Relaxed point defects in Y3Ni11 (Fm-3m)

Each is one defect in a periodic cell, named by the atoms that it adds and removes. Nearby atoms may have rearranged, and its site needn't be the most stable one. Unless it was free, the lattice is the bulk crystal's, which may come from another functional.

One interstitial H atom (HNi44Y12, net moment 11.8 μB), relaxed in r2SCAN with the lattice free:
57
Lattice="-5.8338 0 5.8338 5.8338 0 5.8338 0 11.663 0" pbc="T T T"
Ni -1.435 4.408 1.441
Ni -1.435 7.264 1.441
Ni -2.046 2.057 2.052
Ni -2.046 9.614 2.052
Y 0.005 0.004 2.545
Ni -2.912 0.004 2.918
Ni 0.005 2.925 2.916
Ni -2.912 5.836 2.918
Ni 0.005 8.746 2.916
Y 0.005 5.836 3.319
Ni -3.778 2.057 3.784
Ni -2.049 3.786 3.781
Ni 2.059 3.786 3.781
Ni -2.049 7.886 3.781
Ni 2.059 7.886 3.781
Ni -3.778 9.614 3.784
Ni -1.434 1.454 4.396
Ni 1.444 1.454 4.396
Ni -4.388 4.408 4.394
Ni -4.388 7.264 4.394
Ni -1.434 10.218 4.396
Ni 1.444 10.218 4.396
Y -3.285 0.004 5.835
Y 3.295 0.004 5.835
Y -5.829 2.55 5.835
Ni -2.913 2.925 5.835
Ni 2.923 2.925 5.835
Y 0.005 3.321 5.835
Y -2.511 5.836 5.835
H 0.005 5.836 5.835
Y 2.521 5.836 5.835
Y 0.005 8.351 5.835
Ni -2.913 8.746 5.835
Ni 2.923 8.746 5.835
Y -5.829 9.122 5.835
Ni -1.434 1.454 7.274
Ni 1.444 1.454 7.274
Ni -4.388 4.408 7.275
Ni -4.388 7.264 7.275
Ni -1.434 10.218 7.274
Ni 1.444 10.218 7.274
Ni -3.778 2.057 7.886
Ni -2.049 3.786 7.888
Ni 2.059 3.786 7.888
Ni -2.049 7.886 7.888
Ni 2.059 7.886 7.888
Ni -3.778 9.614 7.886
Y 0.005 5.836 8.35
Ni -2.912 0.004 8.752
Ni 0.005 2.925 8.753
Ni -2.912 5.836 8.752
Ni 0.005 8.746 8.753
Y 0.005 0.004 9.125
Ni -2.046 2.057 9.618
Ni -2.046 9.614 9.618
Ni -1.435 4.408 10.228
Ni -1.435 7.264 10.228
